Relaxed structures from a DFT study of Al(CH3)F adsorbed on Rh(211)

They can include metastable forms and reference structures, such as a clean host or a free molecule. Learned potentials proposed many of the starting structures, and made any amorphous part.

A slab (AlCFH3Rh72), relaxed in rev-vdW-DF2 with the first 36 atoms held:
78
Lattice="10.4379 0 0 -2.0876 10.227 0 0 0 25" pbc="T T F"
Rh 9.394 0.852 6
Rh 7.307 2.557 6
Rh 5.219 4.261 6
Rh 3.131 5.966 6
Rh 1.044 7.67 6
Rh -1.044 9.375 6
Rh 3.479 0 6.778
Rh 1.392 1.704 6.778
Rh -0.696 3.409 6.778
Rh 7.654 5.114 6.778
Rh 5.567 6.818 6.778
Rh 3.479 8.523 6.778
Rh 5.915 0.852 7.556
Rh 3.827 2.557 7.556
Rh 1.74 4.261 7.556
Rh -0.348 5.966 7.556
Rh 8.002 7.67 7.556
Rh 5.915 9.375 7.556
Rh 0 0 8.334
Rh 8.35 1.704 8.334
Rh 6.263 3.409 8.334
Rh 4.175 5.114 8.334
Rh 2.088 6.818 8.334
Rh 0 8.523 8.334
Rh 2.436 0.852 9.112
Rh 0.348 2.557 9.112
Rh 8.698 4.261 9.112
Rh 6.611 5.966 9.112
Rh 4.523 7.67 9.112
Rh 2.436 9.375 9.112
Rh 6.959 0 9.89
Rh 4.871 1.704 9.89
Rh 2.783 3.409 9.89
Rh 0.696 5.114 9.89
Rh -1.392 6.818 9.89
Rh 6.959 8.523 9.89
Rh 9.385 0.842 10.648
Rh 5.21 4.244 10.643
Rh 1.024 7.658 10.643
Rh 7.294 2.541 10.654
Rh 3.121 5.955 10.653
Rh -1.058 9.36 10.655
Rh 1.373 1.683 11.397
Rh 9.724 3.388 11.399
Rh 7.636 5.091 11.394
Rh 5.545 6.795 11.404
Rh 3.459 8.501 11.404
Rh 1.371 10.205 11.395
Rh 5.903 0.855 12.181
Rh 3.817 2.566 12.189
Rh 1.745 4.257 12.198
Rh -0.331 5.953 12.213
Rh 8.005 7.662 12.183
Rh 5.918 9.382 12.167
Rh 8.341 1.7 13.039
Rh 6.256 3.406 13.03
Rh 4.201 5.095 13.04
Rh 2.069 6.851 13.027
Rh -0.004 8.523 13.033
Rh 8.344 10.222 13.037
Rh 2.424 0.832 13.689
Rh 0.313 2.523 13.679
Rh 8.664 4.249 13.689
Rh 6.614 5.961 13.705
Rh 4.527 7.682 13.726
Rh 2.425 9.389 13.708
Rh 4.825 1.679 14.42
Rh 9.006 6.777 14.422
Rh 6.928 8.486 14.414
Rh 4.833 10.196 14.414
Rh 2.712 3.373 14.495
Rh 0.655 5.07 14.477
Al 3.094 5.95 15.121
C 1.441 3.709 16.187
H 0.892 2.779 16.388
H 0.694 4.558 16.382
F 3.317 6.215 16.756
H 2.214 3.892 16.952

A slab (AlCFH3Rh72), relaxed in rev-vdW-DF2 with the first 36 atoms held:
78
Lattice="10.4379 0 0 -2.0876 10.227 0 0 0 25" pbc="T T F"
Rh 9.394 0.852 6
Rh 7.307 2.557 6
Rh 5.219 4.261 6
Rh 3.131 5.966 6
Rh 1.044 7.67 6
Rh -1.044 9.375 6
Rh 3.479 0 6.778
Rh 1.392 1.704 6.778
Rh -0.696 3.409 6.778
Rh 7.654 5.114 6.778
Rh 5.567 6.818 6.778
Rh 3.479 8.523 6.778
Rh 5.915 0.852 7.556
Rh 3.827 2.557 7.556
Rh 1.74 4.261 7.556
Rh -0.348 5.966 7.556
Rh 8.002 7.67 7.556
Rh 5.915 9.375 7.556
Rh 0 0 8.334
Rh 8.35 1.704 8.334
Rh 6.263 3.409 8.334
Rh 4.175 5.114 8.334
Rh 2.088 6.818 8.334
Rh 0 8.523 8.334
Rh 2.436 0.852 9.112
Rh 0.348 2.557 9.112
Rh 8.698 4.261 9.112
Rh 6.611 5.966 9.112
Rh 4.523 7.67 9.112
Rh 2.436 9.375 9.112
Rh 6.959 0 9.89
Rh 4.871 1.704 9.89
Rh 2.783 3.409 9.89
Rh 0.696 5.114 9.89
Rh -1.392 6.818 9.89
Rh 6.959 8.523 9.89
Rh 9.387 0.848 10.649
Rh 3.127 5.954 10.646
Rh 1.031 7.668 10.641
Rh 7.3 2.549 10.656
Rh 5.207 4.249 10.658
Rh -1.052 9.363 10.656
Rh 1.378 1.677 11.399
Rh 9.721 3.386 11.397
Rh 7.63 5.092 11.396
Rh 5.541 6.796 11.398
Rh 3.457 8.506 11.424
Rh 1.387 10.189 11.428
Rh 5.901 0.828 12.188
Rh 3.829 2.552 12.171
Rh 1.735 4.255 12.178
Rh -0.358 5.959 12.176
Rh 7.995 7.672 12.174
Rh 5.911 9.387 12.167
Rh 10.428 0.004 13.036
Rh 6.259 3.404 13.041
Rh 2.055 6.795 12.96
Rh -0.025 8.527 13.021
Rh 8.342 1.701 13.051
Rh 4.181 5.109 13.052
Rh 2.422 0.858 13.691
Rh 0.338 2.555 13.7
Rh 8.687 4.251 13.699
Rh 6.607 5.958 13.698
Rh 4.545 7.665 13.729
Rh 2.385 9.33 13.931
Rh 4.845 1.688 14.413
Rh 2.753 3.383 14.418
Rh 0.673 5.099 14.419
Rh 9.017 6.779 14.415
Rh 6.94 8.483 14.414
Rh 4.861 10.199 14.424
Al 2.624 7.086 15.273
C 1.736 9.175 15.976
H 1.057 10.043 16.036
H 1.083 8.332 16.293
H 2.539 9.309 16.715
F 2.882 6.554 16.834

A slab (AlCFH3Rh72), relaxed in rev-vdW-DF2 with the first 36 atoms held:
78
Lattice="10.4379 0 0 -2.0876 10.227 0 0 0 25" pbc="T T F"
Rh 9.394 0.852 6
Rh 7.307 2.557 6
Rh 5.219 4.261 6
Rh 3.131 5.966 6
Rh 1.044 7.67 6
Rh -1.044 9.375 6
Rh 3.479 0 6.778
Rh 1.392 1.704 6.778
Rh -0.696 3.409 6.778
Rh 7.654 5.114 6.778
Rh 5.567 6.818 6.778
Rh 3.479 8.523 6.778
Rh 5.915 0.852 7.556
Rh 3.827 2.557 7.556
Rh 1.74 4.261 7.556
Rh -0.348 5.966 7.556
Rh 8.002 7.67 7.556
Rh 5.915 9.375 7.556
Rh 0 0 8.334
Rh 8.35 1.704 8.334
Rh 6.263 3.409 8.334
Rh 4.175 5.114 8.334
Rh 2.088 6.818 8.334
Rh 0 8.523 8.334
Rh 2.436 0.852 9.112
Rh 0.348 2.557 9.112
Rh 8.698 4.261 9.112
Rh 6.611 5.966 9.112
Rh 4.523 7.67 9.112
Rh 2.436 9.375 9.112
Rh 6.959 0 9.89
Rh 4.871 1.704 9.89
Rh 2.783 3.409 9.89
Rh 0.696 5.114 9.89
Rh -1.392 6.818 9.89
Rh 6.959 8.523 9.89
Rh 9.389 0.837 10.649
Rh 7.296 2.542 10.649
Rh 5.202 4.247 10.648
Rh 3.118 5.953 10.655
Rh 1.037 7.661 10.651
Rh -1.055 9.36 10.657
Rh 1.371 1.682 11.4
Rh 9.72 3.385 11.404
Rh 7.634 5.083 11.403
Rh 5.549 6.792 11.395
Rh 3.461 8.499 11.4
Rh 1.373 10.203 11.394
Rh 5.909 0.851 12.18
Rh 3.832 2.55 12.187
Rh 1.735 4.258 12.177
Rh -0.345 5.971 12.17
Rh 8.003 7.667 12.176
Rh 5.911 9.375 12.177
Rh 8.35 1.691 13.048
Rh 6.256 3.416 13.016
Rh 4.174 5.109 13.034
Rh 2.083 6.819 13.041
Rh -0.002 8.521 13.043
Rh -2.083 10.224 13.037
Rh 2.446 0.847 13.694
Rh 0.342 2.546 13.702
Rh 8.684 4.259 13.732
Rh 6.603 5.965 13.701
Rh 4.514 7.639 13.695
Rh 2.425 9.373 13.697
Rh 2.736 3.374 14.413
Rh 0.66 5.073 14.414
Rh 9.009 6.779 14.415
Rh 6.921 8.483 14.413
Rh 4.84 10.172 14.405
Rh 4.838 1.689 14.464
Al 7.681 2.404 15.404
F 6.082 2.632 16.114
H 9.955 1.991 16.562
C 8.961 2.316 16.905
H 9.059 3.305 17.379
H 8.594 1.603 17.66
